Relaxed structures from a DFT study of Al substituting for Si at the coincidence interface of B20 CoSi(001) with O-terminated α-quartz SiO2(0001)

They can include metastable forms and reference structures, such as a clean host or a free molecule. Learned potentials proposed many of the starting structures, and made any amorphous part.

A periodic cell (AlCo81O84Si115, net moment 22.4 μB), relaxed in r2SCAN with the first 53 atoms held:
281
Lattice="8.7644 0 0 -4.3822 17.5288 0 0.4487 0.4788 22.386" pbc="T T T"
Si 4.961 2.106 0.055
Si 5.24 7.024 0.192
Co 1.742 8.999 0.379
Si 0.798 11.449 0.407
Si 0.875 2.585 0.453
Si -3.545 15.672 0.505
Si 0.904 15.664 0.513
Co 1.72 0.313 0.612
Co 6.08 4.742 0.554
Co 1.71 4.808 0.555
Si 0.775 6.864 0.585
Co 6.117 9.206 0.722
Co 1.696 13.531 0.729
Co 6.09 0.322 0.773
Co -2.66 13.545 0.801
Si -0.496 4.602 1.247
Si 8.269 0.207 1.279
Si -0.508 8.976 1.32
Si 3.877 13.313 1.329
Si 3.868 0.141 1.441
Co 3.057 2.437 1.383
Si 3.843 4.599 1.356
Co -1.408 6.84 1.446
Co 3.075 6.915 1.446
Si 3.875 9.056 1.356
Co -1.292 11.284 1.366
Si -0.504 13.457 1.439
Co 7.423 2.461 1.516
Co 2.893 11.208 1.535
Co -1.381 15.606 1.588
Co 3.031 15.618 1.562
Si 5.923 9.866 20.24
Si 1.779 1.91 20.289
Si 1.935 6.838 20.293
Si 1.665 12.05 20.29
Si -2.712 14.77 20.303
Si 1.408 17.558 20.334
Si 5.902 5.007 20.362
O 5.599 11.293 20.96
O 2.257 5.487 21.055
O 2.32 0.68 21.152
O 5.605 1.396 21.216
O 0.958 2.953 21.24
O -2.026 13.551 21.185
O 5.63 6.295 21.336
O 5.339 15.816 21.296
O 1.158 16.252 21.252
O 1.503 8 21.426
O 6.083 8.739 21.401
O 1.635 10.843 21.438
O 1.351 13.187 21.415
O 6.093 3.86 21.544
Si -2.283 12.115 22.076
Co 0.812 1.559 2.7
Si 1.701 3.796 2.693
Si 6.03 3.768 2.683
Co 0.804 5.922 2.732
Co 5.171 5.912 2.718
Si 6.026 8.146 2.747
Si 1.688 8.168 2.709
Co 0.771 10.271 2.669
Co 5.179 1.571 2.754
Co 5.175 10.33 2.793
Si -2.74 12.507 2.773
Si 1.657 12.554 2.794
Co 5.145 14.7 2.8
Si -2.726 16.943 2.785
Si 1.682 16.928 2.804
Co 0.788 14.705 2.851
Si -1.34 5.955 3.537
Si -1.367 10.34 3.537
Si 3.032 1.587 3.561
Si 7.434 1.585 3.568
Co -0.423 3.708 3.645
Co 3.929 3.71 3.62
Si 3.042 5.967 3.554
Co -0.436 8.099 3.636
Co 3.929 8.096 3.648
Si 3.034 10.334 3.585
Si -1.362 14.725 3.641
Si 3.031 14.727 3.627
Co -0.445 12.458 3.673
Co 3.903 12.474 3.712
Co -0.434 16.875 3.708
Co 3.926 16.876 3.707
Co 1.713 0.275 4.935
Co 6.128 0.285 4.933
Co 1.735 4.632 4.883
Co 6.125 4.616 4.859
Si 5.238 6.757 4.949
Co 1.721 9.038 4.896
Co 6.092 9.008 4.905
Co -2.671 13.403 4.936
Si 0.867 2.399 4.975
Si 5.227 2.407 4.956
Si 0.86 6.764 4.959
Si 0.835 11.145 4.987
Si 5.242 11.157 4.992
Co 1.731 13.397 4.968
Si -3.545 15.551 5.017
Si 0.837 15.55 5.052
Si 3.823 0.201 5.844
Co 2.999 2.431 5.841
Co 7.358 2.468 5.826
Si -0.507 4.604 5.762
Si 3.864 4.576 5.763
Co -1.388 6.808 5.789
Co 2.999 6.816 5.816
Si 3.856 8.947 5.789
Si -0.543 8.969 5.768
Co -1.387 11.2 5.842
Si -0.513 13.345 5.805
Si 3.862 13.358 5.837
Co -1.404 15.62 5.848
Si 8.235 0.212 5.858
Co 2.943 11.227 5.873
Co 2.949 15.624 5.875
Co 5.166 1.5 7.052
Co 0.763 1.55 7.123
Si 1.69 3.742 7.146
Co 0.83 5.895 7.104
Co 5.189 5.881 7.084
Si 6.053 8.123 7.124
Co 0.825 10.22 7.091
Co 5.138 10.271 7.111
Si 6.056 3.725 7.207
Si 1.695 8.103 7.174
Si -2.729 12.512 7.188
Co 0.839 14.656 7.19
Co 5.147 14.694 7.156
Si -2.751 16.916 7.234
Si 1.649 16.938 7.327
Si 1.661 12.459 7.42
Si -1.395 14.621 7.809
Si 7.361 1.599 8.004
Co 3.922 3.716 7.971
Co -0.425 3.753 7.969
Si 3.042 5.938 7.961
Si 7.457 5.979 7.961
Co -0.452 8.088 7.96
Si 3.001 10.276 7.975
Si -1.255 10.386 8.024
Co 3.929 12.45 8.012
Co -0.541 12.553 8.018
Si 3.013 14.694 7.976
Si 3.137 1.593 8.064
Co 3.907 8.058 8.07
Co 3.861 16.943 8.104
Co -0.504 16.771 8.222
Co 6.17 4.684 9.24
Co 6.135 9.044 9.184
Co 1.731 0.363 9.263
Co 1.733 4.629 9.304
Co -2.715 13.384 9.35
Si 5.322 6.787 9.355
Co 1.753 8.922 9.396
Co 5.76 0.67 9.486
Si 0.82 2.419 9.519
Si 0.832 6.795 9.457
Co 0.682 11.13 9.511
Si 5.244 11.108 9.466
Co 1.74 15.956 9.513
Co 2 13.396 9.585
Si -2.463 15.697 9.681
Co -0.252 14.509 9.757
Co 4.133 15.139 9.87
Co 7.413 2.593 10.008
Si 4.059 4.694 9.958
Si -0.508 9.107 10.027
Co 2.974 11.081 10.02
Si 8.041 0.312 10.23
Si -0.491 4.728 10.207
Co 2.993 6.689 10.242
Co -1.317 6.989 10.157
Si 4.024 9.032 10.17
Co 3.043 2.479 10.262
Si -1.035 12.338 10.393
Si -0.685 17.646 10.422
Si 4.101 12.942 10.584
Al 5.577 2.051 11.412
Si 1.645 14.673 11.361
Si 1.905 5.141 11.459
Si 1.652 10.025 11.466
O 4.056 8.058 11.593
O 3.999 17.661 11.849
O 0.218 4.971 11.92
O 4.102 2.745 12.043
O 7.141 6.819 12.03
O -1.291 12.073 12.008
O -1.007 17.096 11.979
O 0.185 14.83 12.13
O 4.374 12.825 12.211
O 0.194 9.959 12.273
O 6.758 2.046 12.676
O 2.64 14.75 12.65
O 2.541 9.709 12.824
O 2.519 4.612 12.871
Si -0.652 6.019 12.97
Si 7.981 1.089 13.114
Si 3.671 8.597 13.104
Si -0.531 11.152 13.104
Si -0.418 16.037 13.059
Si 3.717 13.76 13.346
Si 3.64 3.558 13.374
O 0.485 1.985 13.603
O 0.527 6.885 13.66
O 4.937 9.283 13.793
O 0.546 12.073 13.877
O 0.692 16.846 13.896
O 4.865 4.354 14.021
O 3.08 7.416 14.034
O 4.827 14.7 13.995
O 7.426 5.066 14.074
O -1.49 10.415 14.143
O -1.436 15.329 14.082
O 3.158 17.663 14.35
O 2.982 2.5 14.387
O 3.021 12.827 14.455
Si 1.673 7.073 14.78
Si 1.492 2.079 14.869
Si 6.068 9.653 14.872
Si -2.643 14.681 14.937
Si 6.161 4.598 14.956
Si 1.798 17.142 15.04
Si 1.637 12.269 15.056
O 1.554 0.62 15.533
O -2.369 13.17 15.473
O 1.845 5.721 15.629
O 6.572 8.29 15.582
O 6.52 3.229 15.72
O 1.25 8.296 15.745
O 1.954 10.855 15.751
O 2.112 15.767 15.823
O 1.038 3.198 15.941
O 5.615 0.752 16.044
O 5.81 5.771 16.011
O 5.508 10.689 15.98
O 1.069 13.342 16.128
O -2.965 15.582 16.223
Si 1.478 9.608 16.649
Si 5.881 12.13 16.617
Si 1.411 4.579 16.691
Si 6.081 7.209 16.686
Si -3.01 17.105 16.741
Si 5.981 2.144 16.796
Si 1.492 14.716 16.884
O 4.687 7.719 17.32
O 4.52 12.644 17.316
O 0.084 10.003 17.362
O 4.665 2.734 17.511
O 0.064 5.012 17.466
O 0.168 15.361 17.533
O 4.333 17.3 17.485
O 2.661 4.429 17.699
O -1.693 11.95 17.709
O -1.73 17.289 17.7
O 7.222 7.077 17.825
O 2.614 9.325 17.752
O 7.157 1.893 17.871
O 2.62 14.378 17.995
Si 3.801 8.48 18.431
Si -0.638 10.962 18.437
Si 3.765 3.599 18.537
Si 3.776 13.387 18.54
Si -0.673 16.368 18.489
Si 8.148 0.827 18.582
Si -0.553 6.021 18.563
O 0.687 1.566 19.14
O 0.343 17.441 19.136
O 4.731 9.532 19.233
O 0.464 11.847 19.23
O 4.746 4.642 19.323
O 0.652 6.796 19.283
O 4.902 14.199 19.34
O 3.199 7.41 19.459
O -1.431 10.007 19.475
O 3.047 12.287 19.502
O -1.488 15.421 19.503
O 3.046 2.636 19.583
O 7.315 5.182 19.622
O 2.91 17.581 19.718

A periodic cell (AlCo81O84Si115, net moment 23 μB), relaxed in r2SCAN with the first 53 atoms held:
281
Lattice="8.7644 0 0 -4.3822 17.5288 0 0.4487 0.4788 22.386" pbc="T T T"
Si 4.961 2.106 0.055
Si 5.24 7.024 0.192
Co 1.742 8.999 0.379
Si 0.798 11.449 0.407
Si 0.875 2.585 0.453
Si -3.545 15.672 0.505
Si 0.904 15.664 0.513
Co 1.72 0.313 0.612
Co 6.08 4.742 0.554
Co 1.71 4.808 0.555
Si 0.775 6.864 0.585
Co 6.117 9.206 0.722
Co 1.696 13.531 0.729
Co 6.09 0.322 0.773
Co -2.66 13.545 0.801
Si -0.496 4.602 1.247
Si 8.269 0.207 1.279
Si -0.508 8.976 1.32
Si 3.877 13.313 1.329
Si 3.868 0.141 1.441
Co 3.057 2.437 1.383
Si 3.843 4.599 1.356
Co -1.408 6.84 1.446
Co 3.075 6.915 1.446
Si 3.875 9.056 1.356
Co -1.292 11.284 1.366
Si -0.504 13.457 1.439
Co 7.423 2.461 1.516
Co 2.893 11.208 1.535
Co -1.381 15.606 1.588
Co 3.031 15.618 1.562
Si 5.923 9.866 20.24
Si 1.779 1.91 20.289
Si 1.935 6.838 20.293
Si 1.665 12.05 20.29
Si -2.712 14.77 20.303
Si 1.408 17.558 20.334
Si 5.902 5.007 20.362
O 5.599 11.293 20.96
O 2.257 5.487 21.055
O 2.32 0.68 21.152
O 5.605 1.396 21.216
O 0.958 2.953 21.24
O -2.026 13.551 21.185
O 5.63 6.295 21.336
O 5.339 15.816 21.296
O 1.158 16.252 21.252
O 1.503 8 21.426
O 6.083 8.739 21.401
O 1.635 10.843 21.438
O 1.351 13.187 21.415
O 6.093 3.86 21.544
Si -2.283 12.115 22.076
Co 0.813 1.568 2.695
Co 5.179 1.575 2.743
Si 1.697 3.803 2.689
Si 6.03 3.773 2.675
Co 0.806 5.936 2.729
Co 5.164 5.915 2.716
Si 6.024 8.146 2.748
Si 1.686 8.173 2.716
Co 0.766 10.266 2.676
Co 5.179 10.324 2.807
Si -2.735 12.506 2.778
Si 1.66 12.554 2.801
Co 0.792 14.71 2.85
Co 5.149 14.693 2.797
Si -2.723 16.944 2.773
Si 1.689 16.933 2.808
Si -1.342 5.958 3.524
Si 3.038 1.593 3.552
Si 7.43 1.578 3.564
Co -0.436 3.713 3.633
Co 3.935 3.716 3.623
Si 3.037 5.975 3.554
Co 3.925 8.111 3.649
Si 3.034 10.342 3.594
Si -1.365 10.351 3.553
Si -1.359 14.722 3.64
Si 3.04 14.73 3.629
Co -0.447 8.104 3.668
Co -0.447 12.458 3.675
Co 3.917 12.471 3.717
Co -0.435 16.872 3.71
Co 3.948 16.884 3.677
Co 1.729 0.288 4.916
Co 6.114 0.286 4.94
Si 5.221 2.399 4.949
Co 1.732 4.633 4.879
Co 6.126 4.647 4.858
Si 5.219 6.774 4.945
Co 6.105 9.006 4.912
Co 1.714 9.053 4.91
Co -2.661 13.401 4.945
Si 0.867 2.408 4.956
Si 0.862 6.773 4.956
Si 0.831 11.159 5.009
Si 5.255 11.162 5.018
Co 1.732 13.391 4.96
Si -3.545 15.549 5.011
Si 0.852 15.555 5.057
Si -0.502 4.595 5.745
Si 3.838 0.206 5.846
Si 8.237 0.204 5.823
Co 3 2.425 5.838
Co 7.35 2.465 5.788
Si 3.843 4.579 5.76
Co -1.416 6.828 5.808
Co 2.982 6.831 5.817
Si -0.544 8.988 5.81
Si 3.854 8.959 5.803
Si -0.503 13.345 5.814
Si 3.867 13.371 5.835
Co -1.407 15.63 5.833
Co -1.379 11.194 5.888
Co 2.95 11.24 5.88
Co 2.983 15.613 5.862
Co 0.778 1.533 7.078
Co 5.199 1.505 7.069
Si 1.679 3.738 7.142
Co 0.813 5.899 7.087
Co 5.17 5.875 7.052
Co 0.829 10.239 7.125
Co 5.134 10.275 7.135
Si 6.064 3.718 7.19
Si 1.679 8.118 7.193
Si 6.059 8.145 7.178
Si -2.715 12.501 7.216
Co 0.824 14.688 7.186
Co 5.159 14.698 7.156
Si -2.727 16.925 7.229
Si 1.662 16.939 7.31
Si 1.662 12.511 7.383
Si -1.382 14.634 7.803
Co -0.435 3.742 7.929
Si 7.427 5.915 7.913
Si 7.394 1.535 7.956
Si 3.136 1.573 8.04
Co 3.909 3.713 7.963
Si 3.002 5.943 7.952
Co -0.469 8.108 8.005
Si 3.015 10.321 7.989
Co -0.534 12.548 8.024
Co 3.929 12.488 8.02
Si 2.99 14.714 7.965
Co 3.905 8.055 8.07
Co 3.889 16.931 8.069
Co -0.507 16.829 8.203
Si -1.146 10.348 8.267
Co 1.694 0.418 9.262
Co 1.676 4.621 9.324
Co 6.076 4.627 9.254
Co 1.813 8.961 9.346
Co 6.093 9.048 9.256
Co -2.675 13.415 9.349
Si 5.239 6.767 9.353
Co 1.763 16.051 9.445
Si 0.689 2.425 9.547
Si 0.792 6.87 9.472
Si 5.286 11.137 9.487
Co 0.815 11.23 9.478
Co 5.437 0.902 9.596
Co 1.967 13.437 9.598
Si -2.494 15.739 9.643
Co -0.26 14.65 9.764
Co 4.126 15.141 9.847
Co 7.174 2.64 9.858
Si 3.958 4.713 9.949
Co -1.402 6.753 9.956
Co 3.035 11.123 10.044
Co 3.019 2.471 10.197
Si -0.53 4.671 10.155
Co 2.937 6.714 10.241
Si 4.012 9.066 10.198
Si 3.25 17.71 10.176
Si -0.859 12.495 10.369
Si -0.815 17.631 10.494
Si 4.151 12.985 10.581
Al -1.355 8.722 11.135
Si 1.404 9.969 11.268
Si 1.645 14.879 11.302
Si 5.664 2.205 11.392
Si 1.795 5.2 11.459
O 3.986 8.151 11.666
O 3.788 17.721 11.756
O 4.253 2.928 11.967
O 0.136 5.148 12.007
O -1.198 12.161 11.971
O -1.083 17.089 12.044
O 7.249 7.221 12.106
O -0.184 9.784 12.089
O 4.392 12.906 12.224
O 0.229 14.867 12.187
O 2.723 14.927 12.537
O 2.192 9.731 12.714
O 6.364 1.814 12.83
O 2.416 4.542 12.816
Si -0.836 6.069 13.005
Si -0.815 11.034 13.043
Si 7.744 0.979 13.106
Si 3.311 8.622 13.084
Si -0.554 15.973 13.09
Si 3.508 3.471 13.324
Si 3.547 13.762 13.299
O 0.158 1.952 13.649
O 6.902 5.032 13.683
O -2.064 10.247 13.667
O 2.639 7.328 13.773
O -1.726 15.185 13.866
O 2.76 2.238 14.022
O 0.089 6.74 14.123
O 4.378 9.236 14.111
O 2.541 12.759 14.053
O 0.416 16.71 14.137
O 0.165 11.605 14.162
O 4.517 4.198 14.32
O 4.53 14.484 14.321
O 3.007 17.448 14.266
Si 1.335 2.016 14.764
Si 5.772 9.598 14.824
Si 5.972 4.542 14.918
Si 1.48 7.048 14.867
Si -2.766 14.595 14.946
Si 1.427 12.163 15.028
Si 1.679 17.044 15.084
O 1.407 0.607 15.522
O 6.444 8.267 15.457
O -2.337 13.123 15.487
O 6.537 3.225 15.661
O 1.896 5.783 15.749
O 1.247 8.367 15.75
O 1.112 3.243 15.793
O 2.043 10.899 15.816
O 2.077 15.703 15.881
O 5.628 0.74 16.049
O 5.816 5.748 15.973
O 5.56 10.675 15.992
O 0.958 13.301 16.081
O -2.895 15.565 16.211
Si 6.092 7.191 16.63
Si 5.898 12.114 16.642
Si 1.446 4.545 16.69
Si 1.515 9.645 16.681
Si -3.006 17.079 16.735
Si 6.032 2.134 16.766
Si 1.432 14.632 16.895
O 4.732 7.686 17.348
O 4.524 12.627 17.313
O 0.112 10.042 17.372
O 4.745 2.724 17.532
O 0.092 4.924 17.485
O 4.367 17.212 17.546
O 0.132 15.304 17.558
O -1.69 17.308 17.636
O 2.689 4.338 17.681
O 7.312 7.062 17.687
O 7.247 1.873 17.79
O 2.642 9.298 17.765
O -1.701 11.948 17.751
O 2.564 14.265 17.99
Si 3.829 8.454 18.442
Si 3.801 3.558 18.547
Si -0.529 6.003 18.52
Si -0.633 10.965 18.46
Si 3.773 13.35 18.549
Si -0.677 16.37 18.474
Si 8.176 0.802 18.576
O 0.707 1.564 19.123
O 0.354 17.426 19.123
O 4.747 9.528 19.22
O 0.461 11.868 19.236
O 4.742 4.633 19.331
O 0.67 6.784 19.251
O 4.889 14.188 19.342
O 3.216 7.397 19.471
O -1.419 9.994 19.485
O 3.064 12.244 19.517
O -1.522 15.454 19.489
O 3.072 2.606 19.591
O 7.29 5.223 19.581
O 2.907 17.605 19.714

A periodic cell (AlCo81O84Si115, net moment 20.6 μB), relaxed in r2SCAN with the first 53 atoms held:
281
Lattice="8.7644 0 0 -4.3822 17.5288 0 0.4487 0.4788 22.386" pbc="T T T"
Si 4.961 2.106 0.055
Si 5.24 7.024 0.192
Co 1.742 8.999 0.379
Si 0.798 11.449 0.407
Si 0.875 2.585 0.453
Si -3.545 15.672 0.505
Si 0.904 15.664 0.513
Co 1.72 0.313 0.612
Co 6.08 4.742 0.554
Co 1.71 4.808 0.555
Si 0.775 6.864 0.585
Co 6.117 9.206 0.722
Co 1.696 13.531 0.729
Co 6.09 0.322 0.773
Co -2.66 13.545 0.801
Si -0.496 4.602 1.247
Si 8.269 0.207 1.279
Si -0.508 8.976 1.32
Si 3.877 13.313 1.329
Si 3.868 0.141 1.441
Co 3.057 2.437 1.383
Si 3.843 4.599 1.356
Co -1.408 6.84 1.446
Co 3.075 6.915 1.446
Si 3.875 9.056 1.356
Co -1.292 11.284 1.366
Si -0.504 13.457 1.439
Co 7.423 2.461 1.516
Co 2.893 11.208 1.535
Co -1.381 15.606 1.588
Co 3.031 15.618 1.562
Si 5.923 9.866 20.24
Si 1.779 1.91 20.289
Si 1.935 6.838 20.293
Si 1.665 12.05 20.29
Si -2.712 14.77 20.303
Si 1.408 17.558 20.334
Si 5.902 5.007 20.362
O 5.599 11.293 20.96
O 2.257 5.487 21.055
O 2.32 0.68 21.152
O 5.605 1.396 21.216
O 0.958 2.953 21.24
O -2.026 13.551 21.185
O 5.63 6.295 21.336
O 5.339 15.816 21.296
O 1.158 16.252 21.252
O 1.503 8 21.426
O 6.083 8.739 21.401
O 1.635 10.843 21.438
O 1.351 13.187 21.415
O 6.093 3.86 21.544
Si -2.283 12.115 22.076
Co 0.814 1.568 2.696
Co 5.18 1.574 2.747
Si 1.701 3.798 2.694
Si 6.033 3.771 2.685
Co 0.804 5.923 2.733
Co 5.169 5.913 2.717
Si 6.025 8.146 2.747
Si 1.686 8.169 2.708
Co 0.769 10.274 2.668
Co 5.175 10.33 2.791
Si -2.737 12.509 2.773
Si 1.656 12.557 2.796
Co 0.79 14.712 2.85
Co 5.146 14.695 2.797
Si -2.722 16.947 2.777
Si 1.689 16.935 2.81
Si -1.34 5.959 3.539
Si -1.369 10.343 3.537
Si 3.039 1.592 3.559
Si 7.432 1.581 3.571
Co -0.424 3.712 3.644
Co 3.931 3.713 3.624
Si 3.041 5.968 3.555
Co -0.438 8.103 3.636
Co 3.926 8.098 3.648
Si 3.034 10.339 3.584
Si -1.361 14.729 3.641
Si 3.036 14.735 3.63
Co -0.452 12.464 3.669
Co 3.91 12.477 3.708
Co -0.433 16.874 3.711
Co 3.943 16.886 3.677
Co 1.728 0.282 4.92
Co 6.113 0.283 4.947
Co 1.736 4.635 4.888
Co 6.125 4.627 4.857
Co 1.715 9.046 4.892
Co 6.09 9.011 4.903
Co -2.672 13.409 4.937
Si 0.874 2.406 4.968
Si 5.229 2.404 4.959
Si 0.852 6.766 4.957
Si 5.238 6.761 4.951
Si 0.832 11.158 4.982
Si 5.243 11.163 4.99
Co 1.726 13.394 4.954
Si -3.547 15.557 5.013
Si 0.849 15.557 5.063
Si 8.245 0.201 5.825
Co 3.009 2.428 5.845
Co 7.355 2.462 5.798
Si -0.514 4.6 5.766
Si 3.864 4.576 5.769
Co -1.383 6.814 5.804
Co 2.982 6.825 5.815
Si -0.546 8.978 5.767
Si 3.851 8.954 5.784
Co -1.389 11.214 5.842
Si -0.51 13.358 5.809
Si 3.857 13.371 5.83
Co -1.406 15.63 5.841
Si 3.838 0.209 5.852
Co 2.94 11.234 5.866
Co 2.976 15.617 5.871
Co 0.778 1.533 7.095
Co 5.205 1.497 7.087
Co 0.815 5.895 7.108
Co 5.179 5.89 7.075
Si 6.043 8.129 7.12
Co 0.815 10.238 7.09
Co 5.129 10.284 7.103
Si 1.688 3.734 7.161
Si 6.086 3.726 7.211
Si 1.684 8.118 7.175
Si -2.736 12.525 7.191
Co 0.812 14.676 7.195
Co 5.151 14.704 7.158
Si -2.723 16.932 7.229
Si 1.651 16.926 7.333
Si 1.65 12.485 7.389
Si -1.397 14.639 7.821
Si 7.402 1.499 7.935
Co 3.936 3.706 7.965
Co -0.436 3.773 7.959
Si 3.038 5.95 7.952
Si 7.462 5.987 8.005
Co -0.458 8.105 7.96
Si 2.992 10.29 7.966
Si -1.27 10.402 8.017
Co 3.91 12.465 8
Co -0.544 12.563 8.034
Si 2.981 14.688 7.955
Si 3.145 1.579 8.058
Co 3.892 8.075 8.059
Co 3.898 16.909 8.093
Co -0.527 16.806 8.242
Co 6.122 4.705 9.229
Co 6.112 9.07 9.17
Co 1.682 0.435 9.266
Co 1.749 4.645 9.295
Si 5.3 6.816 9.351
Co 1.73 8.94 9.386
Co -2.731 13.395 9.353
Si 0.67 2.441 9.506
Si 0.801 6.801 9.483
Co 0.655 11.141 9.525
Si 5.221 11.127 9.457
Co 1.752 16 9.459
Co 5.412 0.834 9.646
Co 1.948 13.398 9.581
Si -2.563 15.74 9.625
Co 7.073 2.624 9.781
Co -0.257 14.535 9.773
Si 4.023 4.728 9.939
Co 4.078 15.083 9.851
Si -0.534 9.137 10.028
Co 2.951 11.088 10.011
Co 3.02 2.495 10.225
Co 2.974 6.717 10.239
Co -1.353 7.056 10.161
Si 4.005 9.048 10.161
Si 3.229 17.689 10.187
Al -0.545 4.688 10.352
Si -1.049 12.37 10.413
Si -0.873 17.646 10.54
Si 4.068 12.935 10.598
Si 1.664 14.786 11.32
Si 5.704 2.161 11.418
Si 1.903 5.149 11.456
Si 1.63 10.051 11.468
O 4.031 8.072 11.586
O 3.813 17.709 11.752
O 4.274 2.824 11.995
O 0.263 4.975 12.02
O 7.133 6.746 12.01
O -1.311 12.091 12.024
O 0.187 14.888 12.086
O -1.163 17.07 12.078
O 4.326 12.818 12.228
O 0.182 9.98 12.291
O 2.634 14.794 12.635
O 6.511 1.888 12.829
O 2.6 4.61 12.829
O 2.531 9.737 12.82
Si -0.653 6.016 13.004
Si 7.87 1.015 13.107
Si 3.644 8.61 13.097
Si -0.558 11.164 13.12
Si -0.46 16.01 13.086
Si 3.681 13.783 13.345
Si 3.672 3.53 13.353
O 0.349 1.951 13.581
O 0.46 6.938 13.719
O 4.914 9.271 13.803
O 0.504 12.084 13.912
O 0.637 16.822 13.934
O 3.039 7.426 14.014
O 4.813 14.698 13.996
O 4.832 4.284 14.138
O 7.39 5.057 14.084
O -1.523 10.413 14.145
O -1.423 15.224 14.1
O 2.912 2.396 14.198
O 3.146 17.544 14.328
O 2.971 12.874 14.463
Si 1.438 2.047 14.79
Si 1.651 7.092 14.795
Si 6.05 9.636 14.879
Si -2.664 14.643 14.946
Si 6.161 4.576 15.007
Si 1.611 12.272 15.074
Si 1.773 17.093 15.05
O 1.511 0.607 15.495
O -2.412 13.131 15.48
O 1.839 5.726 15.617
O 6.563 8.265 15.569
O 1.965 10.852 15.742
O 6.57 3.214 15.757
O 1.259 8.299 15.784
O 2.087 15.724 15.837
O 1.073 3.203 15.859
O 5.644 0.737 16.045
O 5.494 10.65 16.009
O 5.807 5.75 16.055
O 1.043 13.307 16.183
O -2.964 15.569 16.22
Si 5.856 12.1 16.635
Si 1.419 4.565 16.663
Si 6.086 7.202 16.697
Si 1.485 9.624 16.663
Si -3.014 17.098 16.72
Si 5.999 2.123 16.811
Si 1.474 14.69 16.915
O 4.695 7.724 17.331
O 4.495 12.623 17.325
O 0.088 10.024 17.363
O 4.675 2.719 17.507
O 0.075 4.981 17.458
O 4.339 17.287 17.486
O 0.157 15.354 17.554
O 2.671 4.403 17.666
O -1.715 11.945 17.725
O -1.721 17.298 17.662
O 7.245 7.072 17.816
O 2.62 9.346 17.768
O 7.16 1.873 17.897
O 2.61 14.371 18.022
Si 3.803 8.486 18.436
Si -0.643 10.969 18.444
Si 3.771 3.59 18.529
Si -0.681 16.382 18.486
Si 8.155 0.805 18.593
Si -0.542 6.002 18.552
Si 3.771 13.379 18.552
O 0.692 1.552 19.141
O 0.34 17.45 19.135
O 4.733 9.537 19.234
O 0.459 11.857 19.234
O 4.747 4.636 19.319
O 0.661 6.778 19.274
O 4.907 14.19 19.338
O 3.199 7.413 19.459
O -1.426 10.004 19.48
O 3.053 12.276 19.514
O -1.505 15.445 19.501
O 3.043 2.637 19.577
O 7.313 5.176 19.613
O 2.914 17.561 19.726
